Relaxed structures from a DFT study of Ti on Ta's site in Ta2O5 (C2/c)

They can include metastable forms and reference structures, such as a clean host or a free molecule. Learned potentials proposed many of the starting structures, and made any amorphous part.

A periodic cell (O50Ta19Ti, charge -1), relaxed in r2SCAN:
70
Lattice="6.4114 -7.3006 0.0282 -7.7548 -2.4335 5.341 -5.068 -7.3006 -5.3974" pbc="T T T"
Ta -0.707 -13.428 -4.122
O -5.363 -6.787 -4.056
Ta -3.628 -10.991 -3.955
Ti -3.624 -6.082 -3.979
O -1.777 -14.949 -3.387
O -1.794 -10.082 -3.381
O 2.136 -11.922 -2.829
O -4.302 -9.483 -2.838
O -0.762 -12.44 -2.56
O -7.177 -10.002 -2.586
O -0.757 -7.575 -2.546
O -3.285 -11.841 -2.015
O 3.126 -9.387 -1.995
O -3.272 -6.96 -2.013
Ta -7.846 -8.5 -1.466
Ta -1.47 -6.069 -1.462
O -6.075 -12.663 -1.367
Ta -1.45 -10.955 -1.438
O 0.329 -10.243 -1.354
O -6.074 -7.786 -1.38
Ta 2.11 -10.952 -1.291
Ta -4.286 -8.474 -1.3
O 0.326 -5.368 -1.342
Ta -4.313 -13.407 -1.245
Ta 2.103 -6.053 -1.238
O -2.442 -14.254 -0.698
O -8.866 -11.827 -0.732
O -2.458 -9.39 -0.699
O 3.96 -6.952 -0.664
O -2.459 -4.514 -0.697
O -4.965 -9.983 -0.158
O -4.968 -5.132 -0.16
O -4.948 -14.885 -0.134
O 1.446 -7.571 -0.133
O 1.441 -2.704 -0.121
O -7.857 -14.333 0.103
O -1.446 -11.902 0.138
O -7.841 -9.461 0.102
O -1.455 -7.025 0.126
O -1.447 -2.16 0.129
O -10.349 -10.081 0.628
O -3.956 -12.507 0.673
O -3.962 -7.638 0.672
O 2.456 -5.215 0.692
O -3.957 -2.78 0.668
Ta -8.565 -10.954 1.219
Ta -2.117 -8.531 1.238
Ta -8.539 -6.122 1.231
Ta -2.12 -3.668 1.242
O -6.762 -11.657 1.293
O -0.336 -9.233 1.337
O -6.749 -6.803 1.319
O -0.344 -4.378 1.334
Ta -4.992 -10.96 1.397
Ta 1.447 -8.54 1.433
Ta -4.98 -6.086 1.414
O -3.131 -10.071 1.988
O -9.523 -7.643 1.967
O -3.127 -5.21 1.989
O -5.637 -9.468 2.538
O 0.772 -7.047 2.563
O -5.633 -4.6 2.552
O -2.114 -7.561 2.809
O -8.524 -5.129 2.787
O -4.625 -6.956 3.354
O -4.62 -2.089 3.351
Ta -2.793 -10.932 3.924
Ta -2.785 -6.064 3.935
O -1.018 -10.221 4.017
Ta -5.653 -3.609 4.128

A periodic cell (O50Ta19Ti, charge +1), relaxed in r2SCAN:
70
Lattice="6.4114 -7.3006 0.0282 -7.7548 -2.4335 5.341 -5.068 -7.3006 -5.3974" pbc="T T T"
Ta -0.761 -13.417 -4.136
Ti -3.661 -6.25 -4.116
Ta -3.619 -10.971 -3.963
O -5.408 -6.783 -4.031
O -1.797 -14.958 -3.376
O -1.776 -10.068 -3.375
O 2.809 -11.865 -2.924
O -4.3 -9.483 -2.85
O -7.186 -10.002 -2.556
O -0.813 -7.458 -2.649
O -0.783 -12.47 -2.544
O -3.249 -11.838 -1.998
O 3.122 -9.375 -1.97
O -3.285 -6.98 -1.989
Ta -1.449 -10.918 -1.52
O 0.425 -10.364 -1.491
Ta -7.849 -8.475 -1.478
O -6.099 -12.66 -1.368
O -6.081 -7.785 -1.376
Ta -1.507 -6.138 -1.364
O 0.281 -5.381 -1.366
Ta -4.302 -8.49 -1.295
Ta -4.349 -13.387 -1.217
Ta 2.057 -6.044 -1.235
Ta 2.2 -10.89 -1.102
O -8.875 -11.823 -0.74
O -2.427 -9.39 -0.71
O 3.943 -6.961 -0.661
O -2.463 -14.253 -0.631
O -2.429 -4.539 -0.613
O -4.986 -14.917 -0.187
O -4.957 -9.995 -0.152
O -4.943 -5.199 -0.231
O 1.43 -7.578 -0.136
O 1.447 -2.724 -0.147
O -7.877 -14.322 0.119
O -7.839 -9.456 0.089
O -1.382 -11.789 0.168
O -1.42 -7.06 0.19
O -1.459 -2.182 0.169
O -3.951 -12.477 0.639
O -10.362 -10.105 0.584
O -3.976 -2.799 0.63
O -3.951 -7.667 0.682
O 2.445 -5.22 0.688
Ta -8.484 -5.913 1.14
Ta -8.521 -10.944 1.161
O -6.761 -11.681 1.313
O -0.339 -9.261 1.344
Ta -2.134 -8.588 1.275
O -6.79 -6.804 1.298
Ta -2.06 -3.703 1.301
Ta -5.005 -10.932 1.424
Ta -4.988 -6.126 1.387
O -0.313 -4.416 1.381
Ta 1.399 -8.478 1.475
O -3.139 -10.101 2.01
O -3.146 -5.22 1.986
O -9.944 -7.418 2.132
O -5.661 -9.457 2.53
O -5.647 -4.609 2.478
O 0.756 -7.011 2.554
O -2.124 -7.59 2.827
O -8.539 -5.13 2.802
O -4.649 -6.96 3.34
O -4.63 -2.096 3.332
Ta -2.806 -6.09 3.925
Ta -2.793 -10.937 3.973
O -1.013 -10.241 4.035
Ta -5.649 -3.648 4.059

A periodic cell (O50Ta19Ti, atomic moments summing to 0.8 μB), relaxed in r2SCAN:
70
Lattice="6.4114 -7.3006 0.0282 -7.7548 -2.4335 5.341 -5.068 -7.3006 -5.3974" pbc="T T T"
Ta -0.703 -13.422 -4.139
O -5.37 -6.787 -4.039
Ta -3.63 -10.997 -3.946
Ti -3.682 -5.957 -3.903
O -1.774 -14.952 -3.372
O -1.786 -10.077 -3.385
O 2.088 -11.843 -2.833
O -4.309 -9.48 -2.846
O -0.772 -12.428 -2.572
O -7.182 -10.01 -2.579
O -0.759 -7.581 -2.563
O -3.29 -11.831 -2.027
O 3.142 -9.376 -1.981
O -3.289 -6.947 -2.034
Ta -7.851 -8.489 -1.492
Ta -1.465 -6.075 -1.477
O -6.077 -12.674 -1.368
Ta -1.44 -10.963 -1.432
O 0.327 -5.365 -1.361
O 0.328 -10.221 -1.332
Ta -4.276 -8.481 -1.31
O -6.086 -7.813 -1.344
Ta 2.101 -6.048 -1.252
Ta -4.31 -13.4 -1.247
Ta 2.112 -10.908 -1.249
O -2.443 -14.249 -0.707
O -8.864 -11.823 -0.734
O -2.468 -9.394 -0.71
O 3.966 -6.947 -0.664
O -2.46 -4.515 -0.706
O -4.975 -9.994 -0.171
O -4.961 -5.139 -0.179
O -4.939 -14.887 -0.13
O 1.452 -7.568 -0.148
O 1.469 -2.615 -0.073
O -7.863 -14.324 0.1
O -1.441 -11.906 0.137
O -7.985 -9.466 0.108
O -1.455 -7.031 0.111
O -1.44 -2.157 0.14
O -10.34 -10.046 0.626
O -3.938 -12.507 0.665
O -3.954 -7.655 0.659
O 2.442 -5.203 0.672
O -3.951 -2.774 0.676
Ta -8.473 -11.027 1.237
Ta -2.1 -8.531 1.227
Ta -8.533 -6.122 1.234
Ta -2.119 -3.673 1.24
O -6.71 -11.692 1.314
O -0.329 -9.242 1.326
O -6.749 -6.821 1.299
O -0.337 -4.376 1.315
Ta -4.934 -10.938 1.397
Ta 1.439 -8.518 1.425
Ta -4.975 -6.121 1.377
O -3.118 -10.076 1.979
O -9.546 -7.637 1.963
O -3.136 -5.211 1.977
O -5.634 -9.466 2.522
O -5.66 -4.618 2.493
O 0.774 -7.042 2.557
O -2.115 -7.564 2.798
O -8.518 -5.132 2.789
O -4.629 -6.951 3.338
O -4.63 -2.098 3.337
Ta -2.779 -10.935 3.936
Ta -2.788 -6.068 3.918
O -1.003 -10.223 3.999
Ta -5.647 -3.638 4.037

A periodic cell (O50Ta19Ti, charge -2, atomic moments summing to 0.9 μB), relaxed in r2SCAN:
70
Lattice="6.4114 -7.3006 0.0282 -7.7548 -2.4335 5.341 -5.068 -7.3006 -5.3974" pbc="T T T"
Ta -0.69 -13.447 -4.141
O -5.403 -6.831 -4.047
Ti -3.612 -6.099 -3.962
Ta -3.632 -11.001 -3.947
O -1.782 -14.954 -3.391
O -1.796 -10.08 -3.394
O 2.111 -11.896 -2.825
O -4.307 -9.474 -2.841
O -0.769 -12.442 -2.564
O -7.172 -9.996 -2.593
O -0.754 -7.575 -2.555
O -3.292 -11.831 -2.03
O 3.126 -9.376 -1.999
O -3.261 -6.968 -1.998
Ta -1.449 -10.977 -1.459
Ta -7.846 -8.495 -1.473
Ta -1.472 -6.064 -1.478
O -6.081 -12.647 -1.38
O 0.315 -10.233 -1.367
O -6.072 -7.785 -1.372
Ta 2.1 -10.944 -1.297
Ta -4.286 -8.475 -1.296
O 0.325 -5.36 -1.348
Ta -4.333 -13.43 -1.23
Ta 2.097 -6.048 -1.235
O -2.432 -14.247 -0.704
O -8.846 -11.829 -0.742
O -2.458 -9.389 -0.702
O 3.941 -6.948 -0.676
O -2.458 -4.512 -0.707
O -4.951 -14.865 -0.172
O -4.964 -9.984 -0.159
O -4.968 -5.118 -0.155
O 1.442 -7.575 -0.144
O 1.438 -2.701 -0.119
O -7.862 -14.336 0.092
O -1.437 -11.899 0.132
O -7.828 -9.46 0.092
O -1.447 -7.02 0.116
O -1.443 -2.158 0.123
O -10.303 -10.118 0.611
O -3.949 -12.499 0.67
O -3.96 -7.63 0.672
O 2.428 -5.211 0.674
O -3.948 -2.768 0.681
Ta -8.56 -10.962 1.207
Ta -2.118 -8.524 1.217
Ta -8.539 -6.109 1.227
Ta -2.132 -3.658 1.231
O -6.747 -11.664 1.284
O -0.338 -9.23 1.328
O -6.744 -6.792 1.319
O -0.351 -4.367 1.326
Ta -4.99 -10.952 1.4
Ta 1.442 -8.524 1.441
Ta -4.985 -6.066 1.427
O -3.131 -10.061 1.985
O -9.485 -7.635 1.965
O -3.116 -5.208 1.985
O -5.642 -9.46 2.531
O 0.774 -7.033 2.54
O -5.617 -4.598 2.565
O -2.108 -7.559 2.795
O -8.522 -5.117 2.787
O -4.621 -6.96 3.349
O -4.618 -2.08 3.353
Ta -2.794 -10.925 3.919
Ta -2.781 -6.062 3.925
O -1.019 -10.211 4.001
Ta -5.662 -3.594 4.156

A periodic cell (O120Ta47Ti, charge -1), relaxed in r2SCAN:
168
Lattice="-12.8228 0 -0.0563 -3.7247 7.3006 -10.7666 -3.7247 -7.3006 -10.7666" pbc="T T T"
O -17.795 -0.35 -20.909
O -7.751 0.511 -20.192
O -10.575 -0.349 -19.547
O -13.092 0.268 -19
O -15.965 -0.28 -18.732
O -12.082 -2.091 -18.182
O -18.48 0.336 -18.197
Ta -16.677 1.228 -17.653
Ta -10.241 -1.19 -17.605
O -8.467 -0.488 -17.51
O -14.882 1.93 -17.529
Ta -6.679 -1.172 -17.438
Ta -13.111 1.237 -17.429
O -17.667 -2.089 -16.894
O -11.258 0.345 -16.854
O -17.665 2.783 -16.881
O -7.346 -2.693 -16.299
O -13.762 -0.275 -16.309
O -7.354 2.157 -16.295
O -16.661 0.271 -16.062
O -10.243 -2.164 -16.039
O -10.242 2.696 -16.025
O -12.748 -2.786 -15.498
O -6.348 -0.349 -15.465
O -12.758 2.092 -15.484
Ta -17.32 -1.227 -14.953
Ta -10.902 -3.669 -14.921
O -15.548 -1.944 -14.852
Ta -10.92 1.195 -14.909
Ta -17.329 3.629 -14.946
O -9.127 -4.371 -14.832
O -9.14 0.492 -14.818
O -15.549 2.932 -14.841
Ta -7.349 -3.66 -14.741
Ta -13.768 -1.25 -14.742
Ta -7.362 1.194 -14.729
Ta -13.776 3.646 -14.739
O -5.513 -2.775 -14.154
O -11.931 -0.351 -14.171
O -11.919 4.518 -14.174
O -5.52 2.084 -14.146
O -14.435 -4.612 -13.639
O -8.027 -2.167 -13.613
O -14.44 0.26 -13.633
O -8.028 2.699 -13.608
O -14.42 5.138 -13.615
O -17.32 -5.135 -13.382
O -10.906 -2.707 -13.35
O -17.325 -0.268 -13.376
O -17.326 4.596 -13.375
O -10.914 2.163 -13.342
O -7.004 -4.52 -12.789
O -13.423 -2.106 -12.804
O -7.014 0.341 -12.777
O -13.42 2.773 -12.803
O -7.01 5.21 -12.781
Ta -11.566 -6.063 -12.233
Ta -5.168 -3.63 -12.206
O -16.214 -2.931 -12.162
Ta -11.594 -1.218 -12.221
Ta -5.172 1.23 -12.202
O -16.217 1.935 -12.162
Ta -11.58 3.669 -12.225
Ta -5.165 6.099 -12.204
O -9.788 -5.358 -12.145
O -9.812 -0.505 -12.134
Ta -14.439 1.231 -12.067
O -9.802 4.372 -12.137
Ta -8.013 -6.063 -12.041
Ta -14.452 -3.678 -12.041
Ta -8.036 -1.202 -12.043
Ta -8.026 3.669 -12.042
Ta -14.438 6.132 -12.04
O -12.577 -4.522 -11.492
O -6.186 -2.086 -11.463
O -12.599 0.342 -11.487
O -6.187 2.777 -11.463
O -12.591 5.207 -11.497
O -15.108 -0.272 -10.952
O -15.112 4.596 -10.957
O -15.085 -5.153 -10.932
O -8.691 -2.708 -10.926
O -8.696 2.16 -10.928
O -8.689 7.032 -10.93
O -11.559 -7.025 -10.668
O -11.58 -2.172 -10.655
O -11.581 2.698 -10.659
O -5.174 -4.595 -10.64
O -5.174 0.265 -10.633
O -5.171 5.133 -10.633
O -7.677 -5.214 -10.105
O -14.085 -2.781 -10.119
O -7.684 -0.351 -10.096
O -14.093 2.083 -10.124
O -7.685 4.518 -10.097
Ta -12.284 6.087 -9.55
Ta -5.778 -6.125 -9.516
Ta -12.255 -3.697 -9.53
Ta -5.842 -1.243 -9.518
O -10.475 0.489 -9.451
Ta -12.252 1.195 -9.545
Ta -5.844 3.632 -9.517
O -10.482 5.377 -9.466
Ti -15.104 -6.086 -9.404
O -10.467 -4.381 -9.449
Ta -8.689 -3.689 -9.363
O -4.064 -1.944 -9.426
Ta -15.106 -1.245 -9.387
Ta -8.699 1.194 -9.36
O -4.069 2.922 -9.427
Ta -15.114 3.632 -9.39
Ta -8.712 6.069 -9.36
O -13.245 -5.215 -8.798
O -6.853 -2.783 -8.778
O -13.268 -0.347 -8.807
O -6.859 2.084 -8.781
O -13.273 4.516 -8.807
O -2.93 -4.617 -8.226
O -9.359 -2.175 -8.241
O -2.954 0.264 -8.216
O -9.368 2.698 -8.245
O -2.963 5.125 -8.218
O -12.246 -2.702 -7.972
O -5.841 -0.27 -7.952
O -12.253 2.164 -7.977
O -5.836 -5.14 -7.947
O -5.845 4.596 -7.947
O -8.356 -4.529 -7.409
O -14.759 -2.088 -7.444
O -8.351 0.342 -7.415
O -14.763 2.774 -7.443
Ta -12.919 -1.206 -6.862
Ta -12.926 3.672 -6.865
Ta -6.503 -3.647 -6.834
O -11.141 -0.498 -6.769
Ta -6.51 1.232 -6.835
O -11.146 4.371 -6.769
Ta -2.952 -3.659 -6.682
O -4.734 -2.936 -6.746
Ta -9.365 -1.207 -6.677
O -4.733 1.937 -6.744
Ta -9.369 3.668 -6.677
Ta -2.956 1.232 -6.649
O -7.525 -2.093 -6.096
O -13.938 0.344 -6.126
O -7.526 2.777 -6.101
O -10.04 -2.7 -5.551
O -10.034 2.163 -5.561
O -3.627 -0.269 -5.532
O -12.924 -2.162 -5.287
O -6.511 0.266 -5.269
O -12.926 2.701 -5.298
O -2.613 -2.781 -4.696
O -9.019 -0.349 -4.731
O -2.611 2.086 -4.707
Ta -7.182 -1.242 -4.152
Ta -13.593 1.196 -4.182
O -5.404 -1.944 -4.058
O -11.815 0.492 -4.091
Ta -3.626 -1.243 -3.967
Ta -10.037 1.198 -3.991
O -1.785 -0.348 -3.386
O -8.193 2.088 -3.42
O -4.286 0.262 -2.841
O -7.176 -0.269 -2.588
O -9.681 0.35 -2.051
O -12.493 -0.489 -1.412
O -2.448 0.344 -0.698

A periodic cell (O120Ta47Ti, charge +1), relaxed in r2SCAN:
168
Lattice="-12.8228 0 -0.0563 -3.7247 7.3006 -10.7666 -3.7247 -7.3006 -10.7666" pbc="T T T"
O -17.808 -0.363 -20.942
O -7.791 0.52 -20.165
O -10.589 -0.357 -19.554
O -13.096 0.27 -19.015
O -16.016 -0.153 -18.837
O -12.082 -2.085 -18.188
O -18.49 0.329 -18.178
Ta -10.242 -1.195 -17.604
Ta -16.699 1.169 -17.559
O -14.912 1.918 -17.562
O -8.468 -0.497 -17.51
Ta -6.686 -1.188 -17.434
Ta -13.131 1.236 -17.447
O -17.662 -2.084 -16.885
O -11.258 0.351 -16.868
O -17.616 2.776 -16.811
O -7.302 2.121 -16.371
O -7.347 -2.701 -16.295
O -13.77 -0.264 -16.316
O -10.246 -2.157 -16.028
O -16.619 0.245 -16.005
O -10.215 2.723 -16.045
O -12.755 -2.776 -15.5
O -6.329 -0.354 -15.459
O -12.733 2.093 -15.514
Ta -10.894 1.216 -14.951
Ta -10.914 -3.659 -14.923
Ta -17.346 -1.276 -14.916
O -9.119 0.508 -14.851
Ta -17.236 3.617 -14.909
O -9.144 -4.378 -14.827
O -15.559 -1.965 -14.843
Ta -13.796 -1.254 -14.751
Ta -7.341 1.202 -14.751
O -15.493 2.906 -14.825
Ta -13.718 3.651 -14.768
Ta -7.373 -3.67 -14.737
O -11.921 -0.338 -14.185
O -5.497 2.099 -14.156
O -11.907 4.529 -14.19
O -5.526 -2.802 -14.138
O -8.003 2.718 -13.652
O -14.425 5.144 -13.67
O -14.431 -4.603 -13.639
O -8.027 -2.167 -13.613
O -14.431 0.262 -13.639
O -17.329 -5.141 -13.364
O -17.334 -0.285 -13.364
O -10.904 2.168 -13.37
O -17.308 4.609 -13.362
O -10.909 -2.701 -13.34
O -7.018 -4.522 -12.777
O -13.416 -2.103 -12.811
O -7.015 0.353 -12.803
O -13.404 2.789 -12.82
O -7.001 5.219 -12.805
Ta -11.587 -1.141 -12.32
Ta -11.585 -6.058 -12.244
Ta -5.184 -3.642 -12.188
O -16.229 -2.932 -12.165
O -9.808 -0.479 -12.171
Ta -5.171 1.235 -12.207
O -16.22 1.948 -12.185
Ta -11.561 3.667 -12.239
O -9.788 4.379 -12.156
Ta -5.166 6.113 -12.203
O -9.81 -5.34 -12.14
Ta -14.438 1.257 -12.086
Ta -8.015 3.664 -12.063
Ta -14.44 6.103 -12.094
Ta -8.043 -6.046 -12.024
Ta -14.475 -3.673 -12.044
Ta -8.027 -1.194 -12.05
O -6.194 -2.084 -11.47
O -12.597 0.361 -11.509
O -6.182 2.786 -11.475
O -12.585 5.216 -11.505
O -12.597 -4.521 -11.427
O -15.121 -5.184 -10.972
O -15.114 -0.237 -10.959
O -8.69 2.164 -10.953
O -15.099 4.594 -10.98
O -8.71 -2.692 -10.928
O -8.701 7.033 -10.937
O -11.569 -7.034 -10.687
O -11.567 2.71 -10.669
O -5.184 -4.59 -10.612
O -11.536 -2.054 -10.647
O -5.175 0.274 -10.635
O -5.173 5.151 -10.634
O -14.09 -2.731 -10.161
O -7.701 -5.212 -10.106
O -7.682 -0.342 -10.108
O -14.083 2.101 -10.137
O -7.682 4.524 -10.116
Ta -12.212 -3.469 -9.639
Ta -12.253 6.065 -9.582
Ti -15.141 -6.244 -9.534
Ta -5.834 -6.122 -9.526
O -10.517 -4.356 -9.454
Ta -5.843 -1.231 -9.524
O -10.472 0.505 -9.461
Ta -12.249 1.213 -9.55
Ta -5.839 3.64 -9.524
Ta -8.717 -3.671 -9.364
O -4.06 -1.933 -9.435
Ta -15.123 -1.188 -9.389
Ta -8.698 1.209 -9.373
O -4.061 2.935 -9.44
Ta -15.111 3.643 -9.401
O -10.481 5.365 -9.449
Ta -8.699 6.064 -9.365
O -6.861 -2.785 -8.795
O -13.265 -0.328 -8.804
O -6.854 2.092 -8.79
O -13.265 4.542 -8.807
O -13.669 -4.971 -8.635
O -15.071 -4.56 -8.37
O -9.367 -2.158 -8.254
O -9.364 2.71 -8.257
O -2.962 0.295 -8.22
O -2.959 5.14 -8.233
O -5.857 -5.163 -7.951
O -12.26 -2.67 -7.977
O -5.84 -0.27 -7.952
O -12.249 2.178 -7.982
O -5.848 4.597 -7.951
O -8.349 -4.517 -7.415
O -14.759 -2.051 -7.433
O -8.345 0.356 -7.426
O -14.761 2.79 -7.448
Ta -6.509 -3.645 -6.868
O -4.639 -3.059 -6.877
Ta -12.921 3.68 -6.863
Ta -12.906 -1.172 -6.845
O -11.129 -0.481 -6.762
Ta -6.511 1.248 -6.846
O -11.147 4.391 -6.773
Ta -9.35 -1.188 -6.685
O -4.732 1.952 -6.744
Ta -9.374 3.673 -6.685
Ta -2.956 1.262 -6.644
Ta -2.857 -3.568 -6.512
O -7.497 -2.083 -6.118
O -13.935 0.361 -6.124
O -7.531 2.786 -6.099
O -10.017 -2.702 -5.579
O -10.04 2.169 -5.568
O -3.618 -0.266 -5.537
O -12.923 -2.162 -5.281
O -6.506 0.282 -5.275
O -12.926 2.713 -5.291
O -2.613 -2.784 -4.747
O -9.01 -0.342 -4.737
O -2.617 2.088 -4.702
Ta -7.172 -1.216 -4.163
Ta -13.588 1.213 -4.177
O -5.392 -1.937 -4.09
O -11.817 0.496 -4.088
Ta -10.043 1.206 -3.998
Ta -3.648 -1.17 -3.934
O -1.788 -0.342 -3.388
O -8.205 2.098 -3.408
O -4.32 0.293 -2.857
O -7.168 -0.257 -2.591
O -9.685 0.347 -2.057
O -12.487 -0.484 -1.402
O -2.467 0.354 -0.705

A periodic cell (O120Ta47Ti, atomic moments summing to 0.8 μB), relaxed in r2SCAN:
168
Lattice="-12.8228 0 -0.0563 -3.7247 7.3006 -10.7666 -3.7247 -7.3006 -10.7666" pbc="T T T"
O -17.78 -0.323 -20.908
O -7.743 0.516 -20.177
O -10.556 -0.351 -19.545
O -13.085 0.258 -19.014
O -15.958 -0.291 -18.748
O -12.061 -2.091 -18.179
O -18.485 0.351 -18.216
Ta -16.667 1.224 -17.658
Ta -10.221 -1.199 -17.594
O -8.453 -0.486 -17.498
O -14.874 1.92 -17.542
Ta -6.666 -1.171 -17.431
Ta -13.103 1.225 -17.442
O -17.661 -2.087 -16.896
O -11.248 0.338 -16.86
O -17.667 2.781 -16.888
O -7.339 -2.693 -16.299
O -13.755 -0.283 -16.318
O -7.35 2.165 -16.295
O -16.656 0.265 -16.072
O -10.233 -2.169 -16.026
O -10.241 2.691 -16.026
O -12.743 -2.791 -15.495
O -6.336 -0.345 -15.467
O -12.748 2.071 -15.498
Ta -10.898 -3.67 -14.914
O -15.543 -1.946 -14.852
Ta -17.313 -1.228 -14.949
Ta -10.905 1.182 -14.913
O -15.541 2.914 -14.856
Ta -17.316 3.623 -14.947
O -9.125 -4.376 -14.818
O -9.127 0.485 -14.819
Ta -13.762 3.609 -14.773
Ta -7.348 -3.657 -14.739
Ta -13.763 -1.252 -14.749
Ta -7.351 1.195 -14.729
O -5.509 -2.774 -14.151
O -11.925 -0.357 -14.174
O -11.929 4.516 -14.18
O -5.512 2.085 -14.148
O -14.448 5.117 -13.663
O -14.433 -4.618 -13.634
O -8.022 -2.165 -13.612
O -14.435 0.26 -13.64
O -8.022 2.699 -13.613
O -17.321 -5.135 -13.374
O -17.315 -0.265 -13.376
O -17.318 4.591 -13.376
O -10.906 -2.713 -13.341
O -10.913 2.158 -13.349
O -7.006 -4.519 -12.783
O -13.421 -2.104 -12.803
O -7.007 0.343 -12.779
O -13.424 2.776 -12.814
O -7.005 5.211 -12.779
Ta -11.579 -6.055 -12.251
Ta -5.165 -3.625 -12.204
O -16.21 -2.933 -12.154
Ta -11.59 -1.214 -12.22
Ta -5.165 1.232 -12.2
O -16.211 1.944 -12.162
Ta -11.578 3.663 -12.236
Ta -5.161 6.095 -12.204
O -9.807 -5.382 -12.111
O -9.809 -0.503 -12.134
Ta -14.437 1.23 -12.074
O -9.801 4.368 -12.139
Ta -14.436 6.099 -12.121
Ta -8.005 -6.058 -12.033
Ta -14.445 -3.669 -12.045
Ta -8.031 -1.199 -12.042
Ta -8.024 3.665 -12.047
O -12.576 -4.522 -11.496
O -6.183 -2.084 -11.462
O -12.597 0.347 -11.486
O -6.182 2.778 -11.465
O -12.591 5.207 -11.495
O -15.069 -5.153 -10.919
O -8.689 -2.708 -10.926
O -15.104 -0.265 -10.949
O -8.691 2.164 -10.927
O -15.084 4.679 -10.902
O -8.689 7.029 -10.929
O -11.691 -7.034 -10.658
O -11.58 -2.169 -10.653
O -11.581 2.704 -10.662
O -5.167 -4.591 -10.637
O -5.171 0.268 -10.632
O -5.158 5.132 -10.633
O -7.675 -5.216 -10.1
O -14.085 -2.777 -10.118
O -7.68 -0.348 -10.095
O -14.095 2.106 -10.13
O -7.664 4.518 -10.101
Ta -5.771 -6.113 -9.518
Ta -12.251 -3.683 -9.529
Ta -5.839 -1.24 -9.515
Ta -12.248 1.2 -9.545
Ta -5.837 3.628 -9.518
O -10.431 5.342 -9.457
Ta -12.196 6.015 -9.529
O -10.469 -4.38 -9.449
Ta -8.69 -3.683 -9.361
O -4.06 -1.938 -9.42
Ta -15.105 -1.236 -9.383
O -10.473 0.496 -9.449
Ta -8.694 1.196 -9.359
O -4.053 2.921 -9.439
Ta -15.113 3.627 -9.367
Ta -8.652 6.075 -9.357
Ti -15.157 -5.963 -9.325
O -13.261 -5.208 -8.798
O -6.853 -2.782 -8.775
O -13.265 -0.339 -8.804
O -6.852 2.087 -8.778
O -13.261 4.525 -8.804
O -2.975 -4.547 -8.225
O -9.36 -2.171 -8.243
O -2.951 0.272 -8.214
O -9.36 2.701 -8.244
O -2.958 5.128 -8.21
O -12.249 -2.698 -7.969
O -12.256 2.175 -7.98
O -5.83 -5.132 -7.947
O -5.839 -0.268 -7.947
O -5.831 4.594 -7.949
O -8.354 -4.532 -7.408
O -14.76 -2.076 -7.431
O -8.347 0.344 -7.413
O -14.761 2.787 -7.448
Ta -12.915 -1.197 -6.855
Ta -6.505 -3.647 -6.831
O -11.138 -0.493 -6.766
Ta -6.507 1.23 -6.83
Ta -12.915 3.669 -6.847
O -11.139 4.376 -6.772
O -4.737 -2.919 -6.72
Ta -9.362 -1.204 -6.678
O -4.731 1.94 -6.739
Ta -9.359 3.672 -6.679
Ta -2.959 -3.618 -6.635
Ta -2.955 1.232 -6.643
O -7.525 -2.092 -6.089
O -13.937 0.35 -6.12
O -7.525 2.776 -6.092
O -10.035 -2.714 -5.565
O -10.037 2.167 -5.567
O -3.626 -0.267 -5.527
O -12.923 -2.165 -5.287
O -6.513 0.267 -5.259
O -12.92 2.702 -5.284
O -2.612 -2.776 -4.691
O -9.025 -0.349 -4.726
O -2.607 2.089 -4.703
Ta -13.598 1.194 -4.171
Ta -7.186 -1.24 -4.148
O -11.821 0.487 -4.091
O -5.408 -1.939 -4.046
Ta -3.632 -1.233 -3.955
Ta -10.049 1.2 -4.003
O -1.79 -0.349 -3.379
O -8.198 2.078 -3.399
O -4.291 0.269 -2.833
O -7.186 -0.274 -2.571
O -9.695 0.337 -2.057
O -12.484 -0.497 -1.427
O -2.448 0.343 -0.692
